Relaxed structures from a DFT study of an O vacancy near the interface of amorphous HfO2 on amorphous InGa3Zn2O8

They can include metastable forms and reference structures, such as a clean host or a free molecule. Learned potentials proposed many of the starting structures, and made any amorphous part.

A periodic cell (Ga30Hf40In10O159Zn20, charge +2), relaxed in r2SCAN:
259
Lattice="11 0 0 0 11 0 0 0 25.96" pbc="T T T"
O 6.304 8.385 0.013
Ga 0.883 4.84 0.184
O 0.615 1.29 0.341
Ga 1.825 9.336 0.544
O 4.529 5.73 0.733
O 4.285 10.97 0.661
O 0.532 8.052 0.832
O 10.283 5.83 0.945
O 3.464 8.443 0.91
Zn 4.78 1.871 0.973
In 9.726 2.426 1.058
O 7.715 9.945 1.338
Zn 7.291 0.836 1.71
O 1.838 5.509 1.671
O 7.187 5.843 1.72
Zn 7.084 7.961 1.784
In 9.804 9.797 1.82
O 1.06 10.35 1.936
Ga 1.407 1.272 2.084
O 6.245 2.615 2.126
Zn 5.703 4.557 2.06
Ga 4.512 9.76 2.092
O 3.16 2.006 2.153
O 0.601 3.01 2.328
Ga 0.522 6.773 2.27
O 9.027 7.769 2.348
In 3.481 6.764 2.433
O 9.361 0.854 2.455
Ga 8.902 5.629 2.523
O 8.977 3.729 2.591
Zn 2.602 3.82 2.648
O 5.253 8.07 2.862
O 5.777 0.055 2.967
O 1.722 7.853 3.164
O 4.213 4.874 3.344
O 3.374 10.144 3.506
Zn 7.573 2.87 3.592
O 10.588 5.815 3.559
Zn 4.058 1.009 3.675
Ga 1.528 9.662 3.725
Ga 0.092 4.049 3.794
O 1.187 0.746 4.048
O 10.306 9.639 4.007
O 8.191 6.039 4.321
Ga 6.757 10.654 4.446
In 10.097 0.798 4.475
O 1.827 4.253 4.522
In 9.056 7.949 4.489
Ga 5.465 7.873 4.715
O 7.104 8.896 4.725
O 3.497 6.901 4.837
O 8.025 0.996 4.9
O 10.263 2.953 5.021
O 6.609 3.559 5.067
Ga 3.381 5.047 5.065
O 3.686 2.001 5.226
Ga 7.195 5.184 5.547
O 1.617 9.312 5.6
O 5.9 6.444 5.746
O 5.859 0.282 5.94
In 1.916 1.277 5.978
Zn 5.063 2.923 6.111
Ga 2.784 8.034 6.07
O 4.593 8.66 6.376
O 10.856 0.37 6.546
O 9.711 7.901 6.476
Zn 10.976 9.356 6.625
Ga 7.44 1.155 6.705
O 3.978 4.546 6.745
Ga 10.52 3.419 6.761
Ga 4.746 10.38 7.06
O 1.143 2.73 7.309
O 3.049 0.042 7.369
O 10.408 5.132 7.379
O 7.778 5.235 7.352
O 6.334 2.418 7.527
Zn 5.636 7.145 7.469
O 9.164 2.361 7.551
Ga 9.031 6.638 7.627
O 2.162 7.359 7.675
O 8.329 10.815 7.705
Ga 9.946 0.658 8.181
Zn 0.811 6.057 8.172
O 7.386 7.675 8.315
Ga 3.795 4.695 8.578
O 0.415 9.809 8.623
O 5.798 10.428 8.553
In 7.821 3.577 8.654
Ga 7.449 9.518 8.826
Ga 2.221 10.31 8.847
Zn 1.746 2.511 9.039
O 4.732 6.342 9.021
Zn 5.559 1.494 9.106
O 3.821 2.94 9.11
O 10.171 6.992 9.189
Ga 2.856 7.389 9.448
O 2.27 5.507 9.509
O 3.532 9.123 9.467
O 7.238 2.081 9.934
O 2.019 0.724 9.979
O 10.041 1.115 10
Ga 10.652 8.762 9.991
O 8.916 9.576 10.071
O 8.049 4.878 10.348
In 6.637 6.74 10.253
O 6.445 8.917 10.509
O 1.341 7.884 10.561
Ga 4.851 9.902 10.649
O 4.851 0.714 10.684
Ga 9.55 6.015 10.707
O 1.34 3.126 10.821
Ga 8.374 1.117 10.93
Zn 0.552 0.378 11.143
In 3.431 2.107 11.168
O 8.416 7.244 11.34
Ga 1.895 4.899 11.352
O 3.617 4.171 11.604
O 10.899 5.155 11.559
Ga 7.964 9.089 11.714
O 10.979 9.578 11.81
O 5.468 6.547 11.919
In 10.629 2.984 12.166
O 7.646 10.952 12.183
O 8.701 2.295 12.304
O 4.395 9.285 12.311
Zn 7.825 4.033 12.399
Ga 1.106 8.069 12.455
Ga 4.888 4.987 12.577
O 1.993 6.298 12.722
O 0.299 1.117 12.933
O 3.131 1.129 12.934
O 6.133 3.795 13.176
Zn 5.695 8.09 13.156
O 10.571 7.415 13.38
O 7.545 8.538 13.413
O 1.125 3.661 13.522
Zn 10.332 10.416 13.471
O 9.358 4.457 13.621
Zn 3.437 10.262 13.566
Hf 0.136 5.522 13.847
O 2.104 8.637 13.982
Hf 7.324 0.798 14.136
Hf 1.889 1.906 14.261
O 4.214 5.276 14.296
Zn 8.945 7.69 14.45
Hf 3.117 6.938 14.658
O 8.822 10.71 14.726
O 4.892 7.91 14.908
O 5.691 1.873 14.991
O 8.549 2.171 15.24
Hf 5.263 3.811 15.248
O 0.234 10.452 15.152
O 6.125 10.483 15.204
O 1.576 5.742 15.278
O 2.952 10.954 15.329
O 3.171 2.902 15.517
O 10.017 5.877 15.597
Hf 8.847 4.169 15.738
O 7.002 4.933 15.651
O 0.703 1.831 15.897
Hf 9.942 0.82 16.109
O 8.028 7.879 16.119
Hf 1.501 9.397 16.19
Hf 4.677 0.576 16.328
Hf 6.177 8.715 16.35
O 2.685 7.661 16.558
O 10.952 8.053 16.783
O 10.956 3.994 16.964
Hf 0.601 6.117 17.035
Hf 1.86 2.969 17.233
O 5.257 3.971 17.23
O 4.686 9.747 17.383
O 5.467 7.184 17.572
O 9.936 10.373 17.551
O 6.027 1.138 17.722
O 8.405 4.276 17.684
Hf 9.065 8.469 17.808
O 3.498 1.737 17.866
O 9.544 1.828 17.873
Hf 6.758 5.551 17.871
O 2.076 10.116 17.889
O 2.138 4.849 17.98
O 7.308 9.568 18.003
Hf 3.647 8.054 18.41
O 1.047 1.78 18.69
O 8.173 6.801 18.697
Hf 5.275 2.765 18.893
Hf 10.061 3.627 18.857
O 10.723 5.738 18.866
O 1.676 7.541 19.03
Hf 10.169 0.452 19.256
Hf 6.571 -0.001 19.371
Hf 2.698 0.454 19.37
O 6.112 4.685 19.53
O 3.844 6.397 19.631
O 10.095 8.374 19.581
O 6.982 2.072 19.856
Hf 1.787 5.635 19.914
O 4.68 0.921 20.022
O 3.492 9.425 19.986
O 8.845 4.489 20.216
O 0.822 10.716 20.199
O 8.473 10.792 20.161
O 0.733 3.92 20.298
Hf 9.438 6.444 20.441
O 9.875 2.088 20.474
O 4.145 3.413 20.45
Hf 0.877 8.721 20.557
O 6.225 9.777 21.008
O 2.377 1.572 21.153
Hf 4.737 5.301 21.197
Hf 7.64 3.278 21.328
O 0.391 6.737 21.282
O 8.078 7.661 21.34
Hf 0.583 2.326 21.52
O 2.669 5.582 21.736
Hf 4.415 9.032 21.85
Hf 8.173 9.599 21.864
Hf 4.21 1.997 22.044
O 6.626 4.883 22.038
O 5.316 7.168 22
O 10.313 9.431 21.977
O 2.323 8.413 22.069
O 9.12 5.643 22.438
O 6.227 2.133 22.517
O 4.226 10.943 22.52
O 4.236 3.967 22.914
O 8.699 2.806 22.981
Hf 7.256 6.65 22.952
O 0.48 3.485 23.128
Hf 1.663 6.752 23.076
O 0.452 0.934 23.217
O 7.258 8.679 23.527
O 8.719 10.75 23.519
Hf 10.721 10.154 23.783
Hf 9.652 4.383 23.906
O 3.185 1.699 24.03
O 0.383 8.195 23.98
O 4.293 8.9 24.004
Hf 7.108 2.183 24.414
O 3.125 6.347 24.404
O 0.338 5.78 24.506
O 5.819 5.954 24.479
Hf 3.936 10.837 24.553
O 6.079 0.29 24.685
Hf 1.276 2.177 24.653
O 8.529 6.491 24.712
Hf 4.151 4.471 24.801
O 1.924 10.268 24.94
O 8.06 3.879 25.135
Hf 7.523 9.958 25.167
O 5.432 2.991 25.407
Hf 10.217 7.341 25.388
Hf 4.662 7.447 25.351
O 10.698 3.486 25.527
O 2.347 3.807 25.488
O 9.629 9.392 25.523
Zn 7.221 5.459 25.819
O 8.211 1.233 25.886

A periodic cell (Ga30Hf40In10O159Zn20, charge +1, net moment 1 μB), relaxed in r2SCAN:
259
Lattice="11 0 0 0 11 0 0 0 25.96" pbc="T T T"
O 6.25 8.406 0.01
Ga 0.848 4.851 0.162
O 0.615 1.319 0.369
Ga 1.791 9.364 0.546
O 4.501 5.741 0.728
O 4.283 10.981 0.67
O 10.254 5.847 0.934
O 0.444 8.122 0.861
O 3.422 8.453 0.908
Zn 4.77 1.882 0.973
In 9.736 2.426 1.081
O 7.695 9.958 1.309
O 1.807 5.526 1.646
Zn 7.282 0.838 1.712
O 7.16 5.843 1.701
Zn 7.052 7.969 1.772
In 9.784 9.788 1.812
O 1.056 10.375 1.95
Zn 5.679 4.564 2.038
Ga 1.403 1.282 2.115
O 6.217 2.619 2.135
Ga 4.497 9.765 2.096
O 3.153 2.024 2.168
Ga 0.492 6.782 2.259
O 0.582 3.02 2.352
In 3.457 6.772 2.431
O 8.977 7.769 2.354
O 9.34 0.845 2.466
Ga 8.872 5.63 2.517
O 8.936 3.732 2.574
Zn 2.581 3.842 2.641
O 5.227 8.069 2.863
O 5.775 0.05 2.994
O 1.703 7.848 3.156
O 4.201 4.888 3.338
O 10.562 5.817 3.548
O 3.355 10.153 3.501
Zn 7.547 2.88 3.593
Zn 4.055 1.014 3.684
Ga 1.512 9.655 3.729
Ga 0.087 4.06 3.825
O 10.305 9.619 3.989
O 1.172 0.748 4.071
O 8.159 6.026 4.312
In 10.082 0.777 4.488
O 1.826 4.276 4.511
In 9.043 7.934 4.495
Ga 6.732 10.631 4.486
Ga 5.442 7.842 4.722
O 7.079 8.865 4.733
O 8.022 0.942 4.946
O 3.476 6.91 4.854
O 10.227 2.946 5.015
O 6.615 3.512 5.109
Ga 3.389 5.049 5.073
O 3.689 1.96 5.262
Ga 7.194 5.155 5.555
O 1.629 9.322 5.606
O 5.858 6.382 5.729
O 5.862 0.242 6.006
In 1.923 1.204 6.008
Ga 2.776 8.029 6.114
Zn 5.065 2.884 6.16
O 4.591 8.643 6.402
O 9.742 7.873 6.461
O 10.831 0.322 6.562
O 3.956 4.498 6.745
Zn 10.997 9.316 6.653
Ga 7.446 1.117 6.753
Ga 10.494 3.384 6.764
Ga 4.759 10.344 7.142
O 1.117 2.677 7.288
O 10.431 5.114 7.321
O 7.819 5.2 7.339
O 3.053 0 7.414
Zn 5.651 7.125 7.453
O 9.139 2.304 7.559
O 6.349 2.374 7.598
Ga 9.039 6.634 7.632
O 2.102 7.374 7.703
O 8.303 10.768 7.781
Ga 9.93 0.601 8.2
Zn 0.812 5.986 8.211
O 7.397 7.663 8.204
Ga 3.741 4.663 8.579
In 7.854 3.577 8.681
O 0.403 9.792 8.654
O 5.796 10.41 8.65
O 4.583 6.383 8.936
Ga 7.452 9.42 8.854
Ga 2.216 10.28 8.896
Zn 1.698 2.539 9.034
O 3.773 2.907 9.12
Zn 5.472 1.577 9.167
O 10.189 6.922 9.203
O 2.237 5.445 9.541
Ga 2.859 7.345 9.466
O 3.516 9.107 9.524
O 1.95 0.724 9.971
O 9.881 1.023 10.028
Ga 10.717 8.696 10.024
O 7.129 2.203 10.142
O 8.945 9.348 10.117
In 6.414 6.583 10.247
O 8.927 4.171 10.472
O 6.439 8.778 10.476
O 1.361 7.835 10.595
Ga 4.901 9.887 10.642
O 4.808 0.719 10.724
Ga 9.614 5.89 10.699
O 1.192 3.094 10.783
Ga 8.271 0.993 11.004
Zn 0.465 0.423 11.127
In 3.301 2.004 11.222
O 8.236 6.888 11.259
Ga 1.86 4.779 11.454
O 3.588 4.058 11.627
Zn 7.372 3.575 11.677
O 0.021 5.306 11.695
Ga 7.963 8.85 11.69
O 0.075 9.584 11.843
O 5.099 6.695 11.866
In 10.337 3.124 12.068
O 7.62 10.727 12.165
O 4.533 9.388 12.358
O 8.399 2.112 12.512
Ga 1.158 8.031 12.493
Ga 4.726 5.088 12.557
O 0.017 1.26 12.814
O 2.136 6.315 12.818
O 2.855 0.945 12.942
O 6.24 4.159 12.996
Zn 5.708 8.091 13.187
O 1.305 3.701 13.332
O 10.609 7.401 13.402
O 7.61 8.306 13.388
Zn 10.397 10.396 13.475
Zn 3.488 10.212 13.637
O 9.716 4.204 13.812
Hf 0.26 5.523 13.892
O 2.121 8.624 14.043
Hf 7.403 0.801 14.095
Hf 1.585 1.907 14.13
O 4.288 5.243 14.387
Zn 8.931 7.47 14.533
O 5.727 2.032 14.71
Hf 3.187 6.942 14.725
O 8.934 10.687 14.71
O 4.929 7.954 14.955
O 0.557 10.822 15.041
Hf 5.731 4.019 15.074
O 8.458 2.141 15.333
O 6.128 10.618 15.262
O 1.666 5.681 15.375
O 3.038 2.449 15.504
O 3.302 10.58 15.525
O 7.327 5.063 15.598
O 10.07 5.959 15.613
O 0.394 2.215 15.758
Hf 9.132 4.092 15.822
Hf 9.941 0.864 16.102
Hf 4.601 0.988 16.122
O 7.958 7.891 16.152
Hf 1.562 9.473 16.166
Hf 6.171 8.865 16.432
O 2.709 7.696 16.601
O 10.995 8.118 16.696
O 5.393 3.958 17.043
O 10.956 4.135 17.062
Hf 0.683 6.217 17.094
Hf 1.827 3.007 17.16
O 5.478 7.192 17.546
O 10.129 10.392 17.483
O 5.951 1.216 17.607
O 8.437 4.28 17.727
Hf 9.137 8.503 17.741
Hf 6.85 5.635 17.817
O 9.517 1.844 17.872
O 3.494 1.879 17.89
O 4.939 9.724 17.913
O 7.495 9.709 17.892
O 2.14 10.117 17.894
O 2.184 4.84 18.016
Hf 3.686 8.088 18.442
O 1.041 1.8 18.563
O 8.235 6.859 18.685
Hf 5.273 2.845 18.809
Hf 10.056 3.657 18.91
O 10.746 5.777 18.911
O 1.653 7.523 18.981
Hf 10.066 0.426 19.245
Hf 6.408 10.947 19.215
Hf 2.674 0.512 19.323
O 6.081 4.771 19.43
O 10.134 8.452 19.541
O 3.838 6.464 19.674
O 6.917 2.101 19.792
Hf 1.779 5.632 19.929
O 4.63 0.941 19.988
O 3.253 9.433 20.087
O 8.358 10.813 20.112
O 0.767 10.802 20.18
O 0.729 3.909 20.324
O 8.86 4.538 20.28
O 9.857 2.088 20.448
O 4.179 3.45 20.432
Hf 9.457 6.515 20.455
Hf 0.962 8.785 20.513
O 6.13 9.752 20.916
O 2.364 1.607 21.131
Hf 4.738 5.33 21.183
Hf 7.6 3.267 21.279
O 0.403 6.8 21.27
O 8.046 7.697 21.319
Hf 0.556 2.285 21.521
O 2.656 5.601 21.749
Hf 8.088 9.642 21.804
Hf 4.366 9.055 21.863
O 10.257 9.471 21.932
Hf 4.207 2.016 22.002
O 6.634 4.912 21.986
O 5.282 7.188 22.015
O 2.277 8.449 22.143
O 6.221 2.148 22.501
O 9.13 5.741 22.499
O 4.231 10.97 22.523
O 8.704 2.799 22.916
O 4.235 3.976 22.899
Hf 7.222 6.693 22.95
O 0.485 3.47 23.117
Hf 1.624 6.775 23.074
O 0.423 0.934 23.221
O 7.144 8.735 23.468
O 8.652 10.771 23.483
Hf 10.648 10.158 23.736
Hf 9.668 4.353 23.836
O 3.17 1.72 24.021
O 0.336 8.217 23.978
O 4.253 8.926 24.011
Hf 7.099 2.212 24.4
O 3.081 6.355 24.411
O 0.291 5.794 24.497
O 5.775 5.968 24.462
Hf 3.923 10.864 24.558
O 6.066 0.325 24.698
Hf 1.267 2.168 24.661
Hf 4.127 4.48 24.782
O 8.418 6.685 24.755
O 8.021 3.965 25.012
O 1.919 10.309 24.955
Hf 7.481 9.95 25.136
Hf 4.614 7.458 25.345
O 5.421 3.014 25.407
Hf 10.17 7.361 25.381
O 10.662 3.492 25.513
O 2.317 3.817 25.475
O 9.582 9.428 25.489
Zn 7.201 5.504 25.793
O 8.201 1.315 25.893

A periodic cell (Ga30Hf40In10O159Zn20, charge +2), relaxed in r2SCAN:
259
Lattice="11 0 0 0 11 0 0 0 25.96" pbc="T T T"
O 6.288 8.397 0.015
Ga 0.88 4.845 0.176
O 0.618 1.293 0.347
Ga 1.817 9.34 0.54
O 4.521 5.733 0.734
O 4.277 10.972 0.662
O 0.516 8.062 0.84
O 10.277 5.83 0.942
O 3.451 8.444 0.908
Zn 4.775 1.872 0.966
In 9.735 2.418 1.062
O 7.714 9.945 1.337
Zn 7.29 0.834 1.708
O 1.829 5.505 1.67
O 7.18 5.839 1.708
Zn 7.077 7.956 1.776
In 9.803 9.789 1.819
O 1.062 10.35 1.939
Zn 5.693 4.557 2.042
Ga 1.41 1.267 2.09
O 6.232 2.612 2.129
Ga 4.504 9.755 2.086
O 3.161 2.006 2.159
O 0.597 3.002 2.34
Ga 0.514 6.77 2.269
O 9.02 7.765 2.341
In 3.474 6.758 2.431
O 9.361 0.845 2.458
Ga 8.9 5.619 2.503
O 8.964 3.72 2.581
Zn 2.598 3.819 2.649
O 5.24 8.063 2.861
O 5.777 0.048 2.964
O 1.72 7.844 3.161
O 4.213 4.869 3.347
O 3.374 10.141 3.507
Zn 7.562 2.869 3.584
O 10.582 5.808 3.558
Zn 4.065 1.008 3.673
Ga 1.532 9.649 3.725
Ga 0.096 4.046 3.803
O 10.307 9.621 4.01
O 1.189 0.734 4.053
O 8.176 6.029 4.29
Ga 6.75 10.625 4.438
In 10.099 0.787 4.472
O 1.829 4.241 4.528
In 9.05 7.931 4.48
Ga 5.444 7.86 4.713
O 7.093 8.867 4.724
O 3.475 6.889 4.85
O 8.03 0.947 4.91
O 10.249 2.95 5.021
O 6.624 3.518 5.095
Ga 3.386 5.034 5.074
O 3.703 1.967 5.247
Ga 7.185 5.171 5.509
O 1.623 9.297 5.604
O 5.872 6.409 5.717
O 5.861 0.235 5.949
In 1.931 1.229 5.982
Zn 5.069 2.901 6.137
Ga 2.772 8.008 6.098
O 4.587 8.629 6.395
O 10.854 0.337 6.535
O 9.706 7.869 6.47
Zn 10.97 9.323 6.602
Ga 7.443 1.081 6.706
Ga 10.535 3.389 6.761
O 3.981 4.522 6.757
Ga 4.744 10.348 7.081
O 1.157 2.696 7.293
O 7.771 5.235 7.302
O 10.391 5.082 7.434
O 3.043 10.998 7.384
Zn 5.627 7.092 7.451
O 9.186 2.306 7.551
O 6.363 2.355 7.555
Ga 9.02 6.625 7.636
O 2.13 7.343 7.7
O 8.329 10.777 7.746
Ga 9.974 0.588 8.185
Zn 0.786 6.021 8.242
O 7.363 7.651 8.309
In 7.847 3.56 8.555
Ga 3.759 4.664 8.596
O 0.377 9.81 8.625
O 5.8 10.437 8.573
Ga 7.43 9.478 8.851
Ga 2.204 10.268 8.858
Zn 1.706 2.493 9.039
O 4.714 6.31 9.01
Zn 5.557 1.505 9.135
O 3.818 2.898 9.095
O 10.135 6.973 9.214
O 2.25 5.475 9.543
Ga 2.84 7.353 9.474
O 3.524 9.094 9.487
O 2.009 0.693 9.975
O 10.01 1.076 10.002
Ga 10.644 8.754 10.011
O 7.226 2.218 10.08
O 8.899 9.535 10.107
O 7.988 4.861 10.239
In 6.569 6.724 10.247
O 6.423 8.894 10.51
O 1.319 7.879 10.559
O 4.874 0.715 10.711
Ga 9.495 5.982 10.725
Ga 4.841 9.895 10.667
O 1.273 3.074 10.803
Ga 8.383 1.022 10.933
Zn 0.558 0.42 11.178
In 3.401 2.078 11.151
O 8.334 7.182 11.344
Ga 1.854 4.797 11.444
O 3.619 4.144 11.551
O 10.831 5.121 11.582
Zn 7.339 3.549 11.705
Ga 7.937 9.029 11.743
O 0 9.591 11.822
O 5.367 6.575 11.897
O 7.601 10.891 12.166
In 10.537 2.998 12.26
O 4.398 9.29 12.332
O 8.606 2.216 12.354
Ga 1.099 8.05 12.458
Ga 4.83 5.004 12.564
O 2.006 6.301 12.724
O 3.084 1.088 12.908
O 0.262 1.152 12.959
O 6.097 3.791 13.074
Zn 5.686 8.075 13.171
O 10.553 7.381 13.349
O 1.323 3.72 13.357
O 7.546 8.479 13.447
Zn 10.352 10.399 13.483
Zn 3.425 10.249 13.585
O 9.689 4.179 13.83
Hf 0.182 5.519 13.881
O 2.09 8.623 13.997
Hf 7.346 0.822 14.125
Hf 1.915 1.977 14.224
O 4.23 5.276 14.305
Zn 8.944 7.616 14.495
Hf 3.123 6.938 14.674
O 8.838 10.713 14.7
O 4.879 7.921 14.922
O 5.698 1.888 14.953
Hf 5.336 3.834 15.224
O 0.248 10.47 15.167
O 6.134 10.502 15.209
O 8.504 2.141 15.299
O 1.597 5.713 15.314
O 2.967 10.943 15.343
O 3.198 2.892 15.517
O 7.056 4.928 15.618
O 9.992 5.952 15.594
O 0.686 1.904 15.831
Hf 8.91 4.148 15.757
Hf 9.948 0.832 16.095
O 8.008 7.88 16.152
Hf 1.519 9.414 16.189
Hf 4.684 0.609 16.309
Hf 6.172 8.743 16.359
O 2.678 7.66 16.568
O 10.955 8.084 16.794
O 10.939 4.035 16.959
Hf 0.596 6.153 17.051
Hf 1.861 2.988 17.211
O 5.282 3.988 17.203
O 4.683 9.773 17.394
O 9.916 10.394 17.546
O 5.465 7.202 17.578
O 6.028 1.161 17.714
O 8.409 4.289 17.711
Hf 9.06 8.489 17.816
O 3.501 1.766 17.865
O 9.567 1.852 17.863
Hf 6.779 5.573 17.861
O 2.071 10.126 17.898
O 2.132 4.853 17.988
O 7.303 9.587 18.01
Hf 3.651 8.068 18.413
O 1.054 1.794 18.663
O 8.178 6.818 18.714
Hf 5.277 2.79 18.876
Hf 10.062 3.648 18.865
O 10.727 5.754 18.875
O 1.673 7.549 19.027
Hf 10.165 0.469 19.247
Hf 6.565 0.019 19.364
Hf 2.7 0.475 19.359
O 6.111 4.711 19.515
O 3.841 6.412 19.634
O 10.099 8.394 19.585
O 6.979 2.094 19.849
Hf 1.788 5.644 19.918
O 4.68 0.937 20.016
O 3.48 9.437 19.992
O 8.858 4.506 20.24
O 0.818 10.742 20.199
O 8.469 10.812 20.159
O 0.737 3.929 20.308
O 4.155 3.429 20.445
O 9.877 2.102 20.466
Hf 9.441 6.465 20.452
Hf 0.886 8.743 20.55
O 6.221 9.792 21.001
O 2.379 1.587 21.147
Hf 4.74 5.316 21.191
Hf 7.637 3.29 21.323
O 0.395 6.755 21.284
O 8.078 7.679 21.347
Hf 0.582 2.329 21.52
O 2.672 5.595 21.739
Hf 4.415 9.046 21.848
Hf 8.168 9.618 21.859
Hf 4.213 2.009 22.035
O 6.629 4.899 22.032
O 5.314 7.182 21.999
O 10.312 9.445 21.976
O 2.32 8.429 22.072
O 6.229 2.142 22.517
O 9.122 5.67 22.46
O 4.23 10.955 22.52
O 4.237 3.974 22.909
O 8.706 2.807 22.969
Hf 7.251 6.669 22.956
O 0.485 3.487 23.129
Hf 1.66 6.767 23.073
O 0.451 0.94 23.217
O 7.236 8.702 23.519
O 8.713 10.762 23.52
Hf 10.716 10.162 23.781
Hf 9.66 4.379 23.893
O 3.186 1.708 24.03
O 0.381 8.205 23.984
O 4.284 8.908 24.003
Hf 7.109 2.192 24.411
O 3.115 6.351 24.407
O 0.331 5.787 24.504
O 5.807 5.962 24.475
Hf 3.935 10.845 24.551
O 6.076 0.302 24.693
Hf 1.278 2.177 24.654
O 8.504 6.542 24.728
Hf 4.147 4.477 24.795
O 1.92 10.279 24.94
O 8.055 3.9 25.108
Hf 7.518 9.962 25.164
Hf 4.65 7.455 25.348
O 5.433 3.001 25.409
Hf 10.21 7.347 25.386
O 10.695 3.488 25.527
O 2.345 3.811 25.487
O 9.625 9.403 25.52
Zn 7.214 5.469 25.806
O 8.211 1.25 25.891
